Relaxed crystal structures

Ga2AsP (I-42d), relaxed in r2SCAN:
{"group": "I-42d", "cell": {"a": 5.558, "c": 11.107}, "sites": [["Ga", "8d", 0.2622, 0.25, 0.125], ["As", "4a", 0, 0, 0], ["P", "4b", 0, 0, 0.5]]}
